Relaxed structures: Au3Sr on amorphous HfSiO4

The learned potential PET-MAD made the oxide and the electrode by melting and quenching. DFT then relaxed the atoms toward forces of 0.1 eV/Å.

A periodic stack of oxide and electrode (Au34Hf19O76Si19Sr11), relaxed in r2SCAN:
159
Lattice="10.5 0 0 0 10.5 0 0 0 25.6423" pbc="T T T"
O 6.691 1.99 0.324
O 7.606 7.36 0.266
O 2.382 9.315 0.406
Hf 9.533 8.604 0.595
Si 10.051 1.71 0.764
O 5.402 8.976 0.952
O 1.039 1.331 1.208
O 6.008 4.882 1.238
O 3.918 6.539 1.162
O 10.189 6.962 1.355
Si 6.782 8.254 1.36
O 7.783 9.578 1.416
Hf 5.995 0.561 1.631
O 8.911 4.698 1.765
O 3.949 0.672 1.894
O 3.552 3.9 1.89
Si 4.486 5.237 1.862
O 8.942 1.803 2.003
Hf 7.312 3.561 2.075
Hf 1.913 10.195 2.103
O 10.339 9.648 2.223
Si 9.945 5.76 2.378
O 5.711 2.359 2.693
O 6.931 7.475 2.772
Hf 3.78 2.312 3.021
O 0.792 5.22 3.077
Hf 8.85 0.062 3.404
O 6.841 0.251 3.439
O 2.478 8.735 3.351
O 4.64 5.578 3.455
O 2.109 1.053 3.741
O 9.273 6.446 3.762
O 7.145 4.261 3.925
Si 7.955 7.369 4.046
O 8.394 8.84 4.501
Si 4.118 5.792 4.949
Si 2.635 8.361 4.9
O 9.538 0.864 5.036
Hf 0.81 5.566 5.026
O 4.039 1.817 5.086
O 7.123 6.63 5.215
O 3.957 7.402 5.217
Si 2.69 0.892 5.271
O 2.736 5.006 5.312
Si 6.848 5.013 5.317
O 1.345 7.538 5.45
O 10.322 3.753 5.472
O 2.977 9.811 5.647
O 5.27 4.979 5.822
Sr 6.348 9.871 5.909
O 1.742 1.617 6.343
O 7.787 4.363 6.453
Si 9.396 4.361 6.698
O 10.01 5.862 6.675
Hf 10.262 1.553 6.755
Sr 3.774 3.308 7.328
O 9.687 3.218 7.819
Sr 10.141 7.956 7.893
Au 8.427 0.104 8.357
Au 5.548 0.581 8.66
Au 6.753 8.413 8.841
Au 0.705 0.321 9.122
Au 2.76 5.672 9.355
Au 5.474 5.82 9.366
Au 8.166 6.122 9.632
Sr 3.679 8.71 9.684
Au 3.164 1.503 9.99
Au 5.494 3.025 10.008
Sr 9.323 3.161 10.277
Au 0.274 6.178 10.416
Au 9.025 10.429 11.167
Au 0.935 8.994 11.514
Au 6.316 9.621 11.608
Au 1.114 1.43 11.849
Au 6.808 4.685 11.86
Au 7.057 1.865 12.017
Au 5.264 7.094 12.031
Au 2.497 6.699 12.139
Au 0.857 4.302 12.425
Sr 8.566 7.517 12.478
Sr 3.897 3.499 12.636
Au 9.387 1.09 13.72
Sr 3.656 9.3 13.777
Au 0.465 9.467 14.484
Au 6.856 10.42 14.469
Au 7.036 5.227 14.624
Au 4.224 6.352 14.557
Au 1.84 1.423 14.759
Au 9.784 4.743 14.78
Au 7.159 2.55 14.969
Au 1.565 7.053 15.015
Au 4.538 1.394 15.111
Au 2.01 4.328 15.136
Au 6.615 7.847 15.071
Au 9.319 7.351 15.47
Au 4.724 4.008 15.822
Au 10.086 2.369 16.144
Sr 9.119 10.019 17.08
Sr 7.967 4.365 17.637
O 6.362 6.194 17.933
Sr 2.215 3.049 18.052
O 7.216 9.07 18.377
Si 6.946 7.493 18.677
O 4.373 10.316 18.887
O 2.935 5.756 19.264
O 8.346 6.876 19.345
O 5.833 3.917 19.422
O 10.058 8.967 19.363
Hf 4.919 5.754 19.511
O 5.672 7.682 19.722
O 8.316 3.041 19.819
O 6.448 1.295 19.924
Hf 6.047 9.874 19.921
Si 3.356 0.294 20.024
O 0.366 6.471 19.986
Si 9.665 7.546 20.003
O 1.968 10.037 19.982
O 3.07 1.895 20.196
Si 6.721 2.852 20.246
O 1.378 4.053 20.34
Si 1.727 5.637 20.365
O 0.334 1.518 20.789
Hf 0.302 9.968 21.047
O 4.351 10.327 21.342
O 4.955 5.66 21.413
Hf 9.058 2.141 21.502
O 9.379 8.057 21.587
O 6.91 9.112 21.597
Hf 1.847 2.626 21.737
O 6.899 2.965 21.868
O 2.185 6.09 21.857
O 1.367 8.722 22.333
Si 7.972 8.341 22.48
O 10.366 3.202 22.806
O 3.099 3.62 22.825
Si 4.1 0.276 22.91
O 2.574 0.902 22.862
O 0.026 0.221 23.122
Hf 4.018 5.306 23.084
O 7.678 6.871 23.059
O 8.262 1.49 23.415
O 5.218 1.253 23.479
Hf 1.166 6.979 23.477
O 8.306 9.309 23.796
Si 9.119 0.214 23.883
Hf 6.56 2.605 23.936
O 3.867 9.511 23.889
O 5.586 4.354 24.055
Hf 1.728 9.736 24.094
Si 9.812 4.004 24.168
O 8.151 4.176 24.247
O 10.45 5.464 24.19
O 5.218 6.886 24.227
O 2.744 6.206 24.408
Hf 6.905 5.918 24.562
O 0.138 8.42 24.665
Hf 3.725 7.816 25.281
O 10.093 2.985 25.423
O 9.523 0.372 25.481

A periodic stack of oxide and electrode (Au34Hf19O76Si19Sr11), relaxed in r2SCAN:
159
Lattice="10.5 0 0 0 10.5 0 0 0 26.1182" pbc="T T T"
Hf 9.877 4.514 0.049
O 1.37 4.308 0.341
O 1.645 7.301 0.316
O 2.575 10.091 0.334
O 3.868 5.027 0.415
O 8.858 0.78 0.524
O 5.116 0.545 0.611
Hf 5.637 9.076 0.827
O 3.263 2.398 0.876
Si 2.782 3.998 1.005
O 7.477 8.626 1.013
Hf 1.141 9.086 1.188
Hf 8.546 7.075 1.54
O 9.953 2.917 1.573
Si 9.706 1.349 1.777
O 5.732 3.563 1.977
O 9.555 5.299 2
O 0.537 0.488 2.094
Hf 4.825 1.88 2.123
O 6.89 6.057 2.091
O 9.963 8.319 2.518
O 2.812 4.126 2.621
O 4.915 8.618 2.602
Si 6.412 4.745 2.892
O 2.502 9.516 3.142
O 8.864 1.446 3.218
O 6.246 0.887 3.304
Hf 9.611 3.914 3.474
O 7.66 4.005 3.591
Si 3.84 8.776 3.746
O 3.797 1.606 3.85
Si 7.7 0.599 4.007
O 1.065 2.615 4.021
Si 1.982 4 3.985
O 8.08 9.529 3.974
Hf 1.575 0.588 4.118
O 0.834 5.134 4.059
O 5.319 5.135 4.053
Si 9.562 8.812 4.055
O 3.344 7.44 4.523
O 0.047 9.959 4.58
O 9.496 7.457 4.912
O 4.511 9.705 4.966
O 3.051 4.123 5.178
Hf 5.285 1.405 5.29
Si 4.59 4.615 5.394
O 7.323 1.184 5.48
O 9.453 4.288 5.494
O 2.261 0.054 5.904
O 5.389 3.297 5.935
Hf 10.365 6.005 5.91
Si 3.225 7.022 6.1
O 4.413 5.919 6.391
Si 3.633 9.897 6.407
O 1.742 6.567 6.494
O 4.549 0.602 7
O 3.544 8.382 6.994
Sr 8.155 3.138 7.245
Au 9.299 6.127 8.325
Au 10.232 1.701 9
Sr 6.165 6.883 9.154
Sr 1.424 7.526 9.249
Sr 4.045 1.655 9.426
Au 0.861 4.25 9.634
Au 6.441 9.928 9.738
Au 9.238 9.671 9.834
Au 3.433 4.726 9.895
Au 6.034 3.982 10.065
Au 3.919 9.133 10.085
Au 8.713 4.229 10.226
Au 1.461 0.02 10.627
Au 7.755 1.623 10.626
Au 8.906 6.972 10.95
Au 3.935 6.859 11.639
Au 10.417 2.518 11.746
Au 2.687 2.172 12.277
Au 0.138 8.651 12.286
Au 6.587 6.366 12.401
Au 5.445 1.604 12.459
Sr 7.623 9.615 12.718
Au 4.574 4.26 12.75
Sr 1.358 5.265 12.898
Sr 3.236 9.483 13.119
Sr 7.766 3.527 13.286
Au 0.531 0.617 13.545
Au 9.076 6.712 13.722
Au 4.599 6.51 14.395
Au 3.586 1.488 14.996
Au 10.473 8.833 15.13
Au 6.232 0.932 15.28
Au 8.998 0.953 15.406
Au 1.08 2.593 15.445
Au 9.701 4.587 15.544
Au 4.913 8.998 15.741
Au 7.221 5.985 15.768
Au 2.533 7.698 15.826
Au 7.661 8.834 15.766
Au 1.763 5.163 16.132
Au 7.493 3.188 16.291
Sr 4.573 4.038 16.328
Sr 1.76 10.489 17.047
Sr 9.916 7.02 17.488
O 0.462 0.961 19.204
O 0.55 8.76 19.155
O 10.297 3.6 19.78
O 10.011 6.268 19.898
O 7.817 4.634 20.039
Si 0.161 10.083 20.037
O 4.951 2.754 20.079
Si 0.636 2.296 20.215
O 2.24 2.583 20.193
Si 9.38 4.832 20.38
O 9.138 9.779 20.53
Si 3.671 2.171 20.88
Hf 6.125 4.144 20.961
Hf 0.706 7.611 20.991
O 2.711 7.947 21.111
O 3.65 0.576 21.162
O 4.925 5.617 21.269
O 1.089 9.773 21.368
O 0.026 1.619 21.564
O 1.452 5.888 21.902
O 9.542 4.834 22.006
O 3.805 2.98 22.299
Hf 3.509 6.504 22.32
Hf 8.596 9.476 22.373
Hf 3.046 9.627 22.351
O 6.958 0.135 22.451
O 7.393 7.912 22.576
O 10.133 8.015 22.734
O 1.166 3.476 22.757
O 6.771 3.827 22.761
Si 0.467 4.891 22.769
O 4.709 8.23 22.789
Hf 0.665 1.668 23.454
Si 6.123 7.861 23.564
O 2.047 0.187 23.754
Si 3.479 3.446 23.807
O 3.254 5.055 23.839
O 2.245 7.684 23.824
Si 6.269 0.213 23.886
O 9.409 0.271 23.855
O 4.663 0.385 23.879
O 5.999 6.378 24.238
O 0.224 5.435 24.276
O 2.377 2.491 24.553
Hf 6.387 4.411 24.554
O 6.434 9.185 24.593
O 4.811 3.137 24.707
Hf 0.334 7.563 24.673
O 7.159 1.279 24.779
O 9.841 2.456 24.879
Si 8.768 1.208 25.07
Hf 3.427 0.944 25.407
Hf 3.246 6.582 25.429
O 7.941 4.154 25.643
O 10.456 9.156 25.781
O 9.358 6.597 25.929
O 4.534 7.898 25.922

A periodic stack of oxide and electrode (Au34Hf19O76Si19Sr11), relaxed in r2SCAN:
159
Lattice="10.5 0 0 0 10.5 0 0 0 25.656" pbc="T T T"
O 5.7 2.212 0.005
Hf 7.672 1.967 0.089
O 3.042 5.368 0.433
Hf 0.86 2.061 0.467
Hf 10.348 6.75 0.802
Si 2.148 9.361 0.845
O 7.899 10.156 0.771
O 1.256 8.041 1.009
O 9.533 1.921 1.251
O 5.205 7.263 1.25
Si 5.044 8.876 1.32
O 8.682 7.484 1.363
O 1.264 0.075 1.602
O 3.511 9.197 1.678
O 2.022 2.733 1.945
O 7.318 2.896 2.024
Hf 4.121 5.83 1.953
O 4.593 3.717 2.082
O 0.212 5.316 2.11
O 5.972 9.449 2.505
Hf 8.038 8.903 2.596
Si 3.384 2.664 2.739
Si 6.101 3.618 2.789
O 4.141 1.273 2.912
O 6.288 5.237 3.033
O 9.923 9.307 3.067
Si 0.634 10.341 3.182
Hf 8.748 1.961 3.422
O 3.086 6.482 3.462
O 7.65 0.359 3.645
Si 10.415 5.305 3.693
O 0.057 1.214 3.802
O 8.812 5.187 3.858
O 7.472 7.47 3.987
Hf 5.576 0.507 4.081
O 5.98 2.778 4.131
O 3.153 3.441 4.14
O 1.853 9.827 4.085
Si 7.37 5.887 4.197
O 0.603 6.615 4.382
O 0.549 3.996 4.462
O 4.439 9.519 4.683
Si 2.186 6.627 4.819
O 8.393 2.579 5.222
Si 2.012 3.845 5.213
Si 2.939 9.455 5.232
O 6.891 5.242 5.611
O 2.414 5.318 5.749
O 2.567 7.926 5.695
O 5.6 1.201 6.021
Hf 6.558 3.213 6.206
O 1.97 2.7 6.341
O 2.842 10.381 6.557
Hf 3.744 1.74 6.837
Sr 10.111 1.946 6.829
O 4.804 3.42 7.128
Sr 7.767 6.389 8.085
Au 7.87 3.405 8.59
Sr 2.729 9.011 8.715
Au 10.436 4.553 9.044
Au 10.289 10.103 9.014
Au 0.085 7.287 9.242
Au 4.874 6.847 9.626
Sr 4.886 3.522 9.713
Au 2.386 5.66 10.038
Sr 1.421 2.117 10.463
Au 6.965 8.149 10.794
Au 7.145 5.156 10.948
Au 8.27 0.213 11
Au 9.005 2.983 11.037
Au 5.602 0.078 11.287
Au 0.885 8.623 11.498
Au 2.976 10.317 11.862
Sr 10.111 5.817 12.174
Au 2.501 4.334 12.52
Sr 3.926 7.308 12.54
Au 4.15 2.12 12.555
Au 10.474 0.415 12.682
Au 8.811 8.57 12.86
Au 5.256 4.527 13.128
Au 7.057 6.547 13.348
Au 0.21 3.024 13.361
Sr 7.294 2.058 13.494
Au 1.868 9.341 14.221
Au 3.184 1.094 15.341
Au 7.157 8.556 15.265
Au 9.986 8.504 15.449
Au 0.484 0.994 15.549
Au 1.908 6.876 15.451
Au 4.363 8.479 15.479
Au 7.158 4.891 15.743
Au 4.49 5.734 15.716
Au 9.834 5.748 15.721
Au 5.038 3.075 15.808
Au 5.729 0.399 15.9
Au 9.225 3.102 15.912
Au 8.412 0.438 16.019
Sr 1.86 3.928 16.533
Sr 2.027 9.424 17.394
Sr 6.884 2.399 18.64
O 1.447 4.936 18.794
O 0.747 7.917 18.945
Si 0.774 6.308 19.349
O 8.849 9.188 19.519
O 6.139 9.387 19.471
O 3.368 10.283 19.542
O 9.71 6.041 19.57
O 0.819 10.264 19.813
O 2.037 2.141 20.016
Si 10.389 8.923 19.994
Si 4.62 9.334 20.131
O 4.155 7.807 20.206
O 9.82 3.345 20.28
Si 7.467 8.746 20.265
Si 2.141 0.582 20.362
O 6.955 4.213 20.367
O 7.424 7.153 20.64
O 7.933 1.38 20.833
O 5.351 2.018 20.751
Hf 1.575 3.984 20.771
O 1.673 6.337 20.765
Hf 8.585 5.17 20.915
O 3.529 4.527 21.07
Si 9.169 2.278 21.331
O 10.311 8.295 21.475
O 4.755 10.008 21.595
Hf 5.398 3.804 21.658
Hf 3.732 6.607 21.77
O 7.272 9.296 21.808
O 10.288 1.277 21.935
O 2.192 0.444 22.049
Hf 6.32 0.863 22.066
O 0.064 5.094 22.094
O 5.554 5.812 22.195
O 8.681 3.32 22.494
O 2.397 8.223 22.469
Hf 0.78 6.989 22.634
O 1.682 2.992 22.674
Hf 6.826 7.404 22.719
Si 1.104 1.472 22.851
O 8.23 5.919 22.853
O 2.45 5.822 23.239
O 4.85 7.934 23.172
Hf 3.654 9.528 23.344
O 4.609 0.9 23.599
O 4.429 3.624 23.672
Hf 9.454 4.57 23.89
O 7.311 0.528 24.14
O 0.727 1.099 24.357
O 7.519 8.304 24.372
Hf 2.575 4.291 24.477
O 10.378 6.458 24.468
Si 4.531 2.213 24.553
O 2.535 9.664 24.991
O 8.24 3.704 25.125
O 0.632 3.832 25.065
Si 7.116 9.677 25.076
O 3.028 2.353 25.227
O 5.506 9.512 25.535

A periodic stack of oxide and electrode (Au34Hf19O76Si19Sr11), relaxed in r2SCAN:
159
Lattice="10.5 0 0 0 10.5 0 0 0 25.5859" pbc="T T T"
Hf 4.301 2.357 0.101
O 8.701 2.213 0.24
O 3.462 0.258 0.335
Si 10.309 2.343 0.323
O 9.389 6.92 0.255
O 0.435 0.847 0.484
O 1.482 5.431 0.723
O 6.097 2.604 0.826
O 6.958 7.899 0.901
O 7.902 4.605 1.01
Si 7.611 3.046 1.107
Hf 0.568 7.167 1.1
O 9.687 9.203 1.3
O 3.046 2.648 1.57
O 0.2 3.096 1.735
O 1.653 9.319 1.688
Si 0.295 10.286 1.687
O 3.723 5.852 1.778
Si 3.195 10.01 1.773
Hf 8.076 6.37 1.892
O 4.306 8.896 2.003
Hf 2.147 4.198 2.175
O 8.02 2.457 2.657
O 9.953 6.404 2.688
O 6.604 0.109 2.827
O 0.044 0.522 3.113
O 3.119 0.483 3.058
Si 3.562 6.18 3.408
O 7.634 7.975 3.436
Hf 5.672 8.854 3.438
O 7.244 5.385 3.478
O 1.949 6.688 3.459
Si 7.07 1.422 3.594
Hf 9.994 2.69 3.698
O 3.388 4.607 3.835
O 0.988 4.08 3.867
O 4.699 7.12 3.998
O 6.034 2.276 4.405
Hf 0.339 5.972 4.612
Si 3.468 0.37 4.673
O 8.335 1.035 4.658
O 9.251 4.286 4.732
O 10.042 8.494 4.742
Si 8.467 8.079 4.826
O 4.773 9.93 4.817
Si 7.822 5.094 4.934
Hf 0.317 10.435 5.133
O 0.559 1.959 5.211
O 3.594 1.86 5.298
O 2.184 10.081 5.327
O 8.614 6.541 5.427
Hf 2.361 3.539 5.715
O 7.56 9.168 5.653
O 6.922 4.389 6.032
Si 7.942 0.224 6.108
O 1.471 5.413 6.055
Hf 5.525 2.962 6.274
O 4.093 4.292 6.274
O 9.468 0.1 6.68
O 6.805 1.012 6.881
Sr 3.321 5.708 8.235
Au 2.505 2.478 8.265
Sr 10.039 1.553 8.581
Sr 5.322 0.244 9.018
Au 5.249 3.293 9.061
Au 0.592 4.366 9.098
Au 2.158 10.474 9.465
Au 6.694 5.476 10.144
Au 1.725 7.735 10.232
Au 9.399 6.14 10.314
Au 9.726 8.854 10.304
Au 4.403 7.946 10.386
Au 7.091 8.211 10.357
Au 8.697 3.49 10.608
Au 7.867 0.723 10.845
Au 4.203 4.873 11.181
Au 0.116 0.694 11.411
Au 6.312 2.979 11.811
Sr 1.02 3.975 12.092
Au 5.813 9.835 12.32
Sr 2.669 9.77 12.543
Au 0.182 7.382 12.693
Au 2.733 6.457 12.859
Au 8.347 8.643 13.048
Sr 6.003 6.644 13.244
Au 4.783 1.52 13.634
Au 0.377 1.414 13.927
Au 3.939 4.093 13.855
Sr 7.741 0.811 14.437
Au 6.724 3.702 14.55
Au 0.738 5.88 14.931
Au 9.504 3.564 14.98
Au 2.725 8.057 15.281
Au 4.985 9.914 15.451
Au 1.919 3.061 15.649
Au 2.476 0.322 15.669
Sr 10.166 8.634 15.736
Au 8.487 5.936 15.79
Au 6.99 8.245 15.924
Au 3.103 5.541 16.321
Au 5.773 5.755 16.348
Au 10.375 1.174 16.564
Sr 4.751 2.615 16.839
Sr 0.311 4.651 17.815
Sr 4.052 8.311 18.135
O 10.301 8.808 18.367
Si 9.821 10.465 18.458
O 8.216 10.278 18.805
O 6.303 1.599 19.026
O 4.461 3.34 19.249
Si 7 0.276 19.69
O 0.436 6.473 19.705
Si 0.51 8.097 19.678
O 0.065 0.57 19.778
O 5.785 9.62 19.773
O 1.32 3.943 19.914
O 1.961 8.806 19.905
Si 5.789 2.809 20.029
O 7.056 3.813 20.276
Hf 2.997 3.2 20.71
O 2.683 1.238 20.863
O 4.743 7.538 21.024
O 10.204 8.669 21.018
O 7.41 0.645 21.209
O 3.517 5.154 21.183
Si 5.771 8.798 21.2
Hf 1.27 10.477 21.173
Hf 0.531 5.14 21.36
O 7.266 8.298 21.403
O 5.207 2.358 21.474
O 9.03 5.92 21.806
Si 4.509 6.152 21.903
Hf 7.587 4.429 22.049
O 9.77 3.613 22.167
O 5.938 5.561 22.346
Hf 8.921 7.851 22.303
O 1.718 3.63 22.438
O 5.237 9.788 22.387
O 0.507 1.169 22.649
O 1.027 6.715 22.573
Hf 6.529 1.22 22.904
O 2.375 9.135 22.94
Si 0.431 2.734 22.955
O 3.583 6.703 23.241
O 7.294 2.971 23.296
Si 2.119 7.564 23.358
O 9.76 8.862 23.799
O 4.699 1.296 23.97
O 7.386 7.683 24.034
Hf 3.984 9.929 23.984
O 7.399 0.038 24.333
O 0.377 3.007 24.576
O 3.659 4.016 24.88
O 4.938 8.511 24.854
O 2.024 7.5 24.992
Si 6.165 7.472 25.095
Hf 8.453 9.104 25.17
Hf 3.529 5.874 25.348
O 5.511 6.037 25.257

A periodic stack of oxide and electrode (Au34Hf19O76Si19Sr11), relaxed in r2SCAN:
159
Lattice="10.5 0 0 0 10.5 0 0 0 26.7769" pbc="T T T"
O 0.768 5.603 0.104
O 4.686 2.41 0.241
Hf 2.718 6.161 0.238
O 9.252 7.447 0.202
O 0.63 9.52 0.302
Hf 7.49 5.816 0.453
O 3.37 8.089 0.74
O 8.921 2.715 0.755
O 6.107 4.501 0.892
Si 4.861 3.575 1.337
O 8.414 10.337 1.441
O 3.395 4.35 1.582
O 6.554 7.122 1.839
Hf 0.077 6.495 1.914
Hf 6.851 9.081 1.937
Si 0.805 9.775 1.886
O 5.04 9.739 2.05
O 2.126 6.221 2.164
Si 3.645 8.912 2.155
O 8.732 5.673 2.305
O 0.244 0.721 2.373
Hf 8.906 1.661 2.365
O 2.325 9.819 2.392
O 10.457 8.568 2.584
O 0.622 4.496 2.734
O 5.206 3.081 2.823
Si 2.288 4.579 2.939
O 7.233 1.613 3.421
O 3.765 7.942 3.412
O 2.426 2.968 3.666
O 7.748 8.441 3.685
Hf 7.043 6.312 3.785
O 9.815 2.62 3.944
Si 6.374 2.889 3.947
O 7.371 4.209 4.011
O 0.181 6.603 3.979
Hf 1.026 1.438 4.308
Hf 9.708 4.719 4.28
O 2.836 5.29 4.365
Hf 9.607 8.156 4.587
O 2.962 0.576 4.783
O 5.591 6.441 5.043
O 10.473 10.205 5.001
O 8.536 6.349 5.068
O 5.51 2.698 5.295
Hf 3.906 7.376 5.255
Hf 3.523 2.534 5.521
O 0.515 4.714 5.794
Si 2.064 5.209 5.867
O 1.338 2.075 6.047
O 4.22 9.111 6.11
Si 3.187 10.339 6.266
O 2.405 6.683 6.381
O 9.934 8.379 6.554
O 2.925 4.075 6.665
Si 0.145 9.906 6.705
O 1.787 9.756 6.831
O 3.802 1.152 7.046
Sr 1.05 3.007 8.206
Au 9.514 0.442 8.458
Sr 8.594 7.904 8.695
Sr 5.387 1.749 8.917
Au 7.499 4.661 9.588
Au 10.111 5.334 10.076
Au 9.207 2.584 10.193
Au 4.917 4.629 10.151
Au 5.557 9.338 10.206
Au 1.027 7.861 10.386
Au 7.699 0.379 10.482
Au 2.295 4.921 10.556
Au 3.726 7.278 10.619
Au 2.73 2.203 10.82
Au 6.48 6.875 10.934
Au 2.888 9.97 10.867
Au 9.072 7.469 11.77
Sr 0.019 0.166 12.142
Au 5.008 0.992 12.086
Au 0.497 3.544 12.198
Sr 7.901 4.58 12.799
Au 7.643 1.152 13.142
Sr 1.783 6.887 13.245
Sr 6.319 8.782 13.588
Au 3.026 10.207 13.713
Au 5.647 2.874 13.997
Au 9.497 8.244 14.295
Au 9.709 2.537 14.391
Sr 2.64 2.743 14.361
Au 7.935 6.27 15.528
Au 3.76 8.288 15.507
Au 1.119 9.368 15.678
Au 3.063 5.624 15.837
Au 8.028 0.904 15.908
Au 5.707 4.615 16.11
Au 0.438 6.663 16.118
Au 0.675 4.029 16.467
Au 3.094 0.63 16.602
Au 0.368 1.314 16.673
Au 5.492 1.977 16.705
Au 5.837 9.816 16.741
Au 5.69 7.125 17.104
Sr 8.81 8.818 17.394
Sr 8.293 3.541 17.46
Sr 3.33 3.687 18.275
O 8.05 7.557 19.445
Hf 6.357 6.298 19.597
O 7.553 4.664 19.716
O 9.474 9.737 19.777
O 4.486 5.525 19.983
O 1.117 1.46 20.439
Si 8.774 8.465 20.549
O 8.832 2.55 20.658
O 2.683 3.575 20.838
Hf 9.841 0.861 20.857
Si 8.439 4.099 20.966
O 9.786 4.986 21.132
O 1.587 6.285 21.345
O 3.549 1.191 21.439
Si 2.243 2.115 21.382
O 6.283 7.098 21.424
O 9.874 7.645 21.385
Hf 3.288 5.388 21.512
O 7.764 9.204 21.594
Si 0.044 6.248 21.827
O 7.58 4.222 22.344
Si 6.511 8.417 22.297
O 5.237 9.397 22.257
O 6.315 1.934 22.462
O 10.053 0.141 22.655
Hf 4.853 0.705 22.763
O 1.627 2.166 22.898
O 4.303 6.138 23.093
Si 6.772 3.223 23.328
O 10.453 6.121 23.434
O 2.864 4.256 23.578
O 6.921 8.267 23.873
O 5.479 3.954 23.98
Si 0.015 10.162 24.117
Si 1.831 3.12 24.182
Si 4.257 4.989 24.21
O 1.615 10.03 24.294
O 7.719 2.723 24.53
O 4.48 1.075 24.647
O 0.387 3.598 24.66
O 9.889 8.688 24.673
O 4.638 8.673 25.148
O 9.725 0.613 25.259
Hf 10.374 6.628 25.308
Si 6.168 8.183 25.311
O 2.525 2.531 25.507
O 1.831 7.339 25.501
Hf 9.246 3.104 25.629
O 3.956 5.264 25.747
Hf 2.789 9.158 25.675
O 8.846 5.07 25.842
O 6.393 6.691 25.858
Si 3.742 1.576 26.005
O 7.024 9.107 26.437
Hf 9.122 9.5 26.449
O 3.148 0.288 26.738

A periodic stack of oxide and electrode (Au34Hf19O76Si19Sr11), relaxed in r2SCAN:
159
Lattice="10.5 0 0 0 10.5 0 0 0 25.2435" pbc="T T T"
Si 3.083 3.841 0
O 6.594 5.124 0.182
O 2.582 8.105 0.233
Si 6.269 3.537 0.285
Si 5.788 6.543 0.266
Si 2.267 9.693 0.29
O 10.172 6.3 0.606
O 6.734 7.738 0.698
Si 9.727 10.239 0.847
Si 2.968 6.686 0.953
O 6.065 10.478 0.962
O 0.874 10.008 1.173
O 3.373 10.442 1.201
O 4.541 6.547 1.336
O 2.475 3.273 1.394
O 9.821 3.725 1.64
O 8.949 9.059 1.556
O 6.856 3 1.683
O 9.603 1.079 1.783
Si 4.783 0.093 2.012
O 2.056 6.516 2.269
Hf 7.115 8.871 2.274
Hf 10.331 5.444 2.42
Hf 8.518 2.684 2.666
O 4.758 1.413 2.895
Si 2.473 3.442 3.002
O 5.04 9.284 2.993
Hf 0.679 0.687 3.159
O 7.521 0.153 3.404
O 1.303 4.462 3.464
O 7.273 7.314 3.479
O 2.163 1.948 3.634
O 8.798 4.57 3.716
O 3.802 3.849 3.782
O 0.148 6.68 4.228
O 9.887 1.815 4.271
Hf 2.355 6.349 4.34
O 0.481 9.812 4.346
O 7.342 2.512 4.571
O 4.329 6.678 4.734
Si 7.153 0.863 4.792
Hf 4.167 1.886 4.761
O 2.457 8.299 4.752
Si 7.116 7.189 5.067
Hf 4.355 8.927 5.072
O 3.156 0.175 5.328
O 5.674 0.523 5.34
Hf 8.235 4.235 5.535
O 6.739 5.656 5.607
Si 10.013 6.941 5.719
O 8.539 7.635 5.743
O 6.204 8.356 5.679
Si 9.643 1.439 5.896
O 8.276 0.495 5.962
O 2.51 5.241 6.03
O 4.785 3.228 6.133
Hf 4.512 5.176 6.179
Hf 1.504 9.576 6.173
O 9.687 5.442 6.305
O 0.419 0.764 6.553
O 9.308 2.868 6.587
O 0.472 7.881 6.582
Sr 0.832 4.195 7.725
Au 3.683 8.509 7.779
Sr 7.228 9.135 7.777
Au 4.85 6.146 8.67
Au 1.947 10.118 9.123
Au 9.659 10.006 9.654
Au 9.214 4.81 10.03
Au 7.2 6.673 10.119
Au 1.797 2.128 10.233
Au 9.446 2.15 10.215
Au 2.962 4.723 10.204
Au 10.042 7.391 10.305
Au 2.54 7.571 10.334
Au 5.23 8.637 10.302
Au 4.328 0.753 10.43
Sr 6.173 3.508 10.388
Au 7.14 0.38 10.58
Au 3.556 2.84 12.232
Au 7.243 8.419 12.271
Sr 0.608 10.282 12.279
Sr 0.486 4.108 12.475
Au 7.647 5.534 12.716
Au 1.23 7.284 12.742
Sr 4.42 6.564 12.781
Au 8.017 2.047 12.903
Sr 5.327 0.321 13.54
Au 5.811 3.655 13.618
Au 9.364 7.345 14.243
Au 8.474 9.99 14.15
Au 2.353 1.394 14.39
Au 2.663 9.103 14.416
Au 3.075 4.17 14.695
Au 10.041 1.558 14.851
Au 6.704 7.865 14.98
Au 0.912 5.804 15.067
Sr 8.357 4.336 15.73
Au 5.37 5.614 15.869
Au 5.085 2.907 16.311
Au 0.802 3.375 16.442
Au 4.381 8.115 16.579
Au 4.789 0.29 16.698
Sr 1.549 0.113 17.236
Sr 2.965 5.203 17.756
O 8.686 4.127 18.303
O 9.638 1.011 18.774
O 8.267 6.855 18.762
Hf 10.314 2.881 18.905
O 1.719 1.823 18.98
Si 7.945 5.242 19.186
Au 2.999 7.904 19.155
Sr 6.096 8.489 19.223
O 6.349 5.139 19.389
O 3.447 3.777 19.796
O 7.265 0.309 19.853
Si 8.793 0.855 20.158
Si 2.411 2.606 20.206
Si 9.092 7.054 20.212
O 0.122 7.429 20.216
O 5.548 2.308 20.398
O 8.816 5.46 20.599
O 8.76 2.436 20.662
O 1.006 3.474 20.655
Hf 5.253 4.237 20.771
Si 6.128 0.923 20.89
O 8.169 8.098 21.045
O 5.003 10.258 20.995
O 9.46 10.413 21.255
O 2.848 1.698 21.479
O 1.575 9.691 21.602
O 5.915 7.442 21.732
Hf 1.51 7.62 21.667
O 4.133 5.545 21.891
O 6.708 4.148 22.12
O 6.97 1.212 22.289
Hf 3.39 10.374 22.257
Si 7.332 7.895 22.454
O 3.438 8.096 22.467
Hf 8.135 3.011 22.633
Si 4.59 6.928 22.56
Hf 0.847 3.659 22.719
O 1.018 5.818 22.653
O 10.341 1.931 22.879
Hf 0.064 10.368 22.874
O 0.065 8.201 23.123
O 8.072 6.796 23.343
O 7.074 9.229 23.295
O 9.533 4.355 23.378
O 4.653 0.345 23.729
Hf 9.914 6.387 23.922
O 2.293 3.247 23.977
O 5.08 6.818 24.081
O 1.982 10.306 24.062
Hf 6.482 0.37 24.181
O 7.048 2.527 24.439
O 9.349 10.472 24.563
O 4.662 3.428 25.24
O 2.732 5.439 25.177
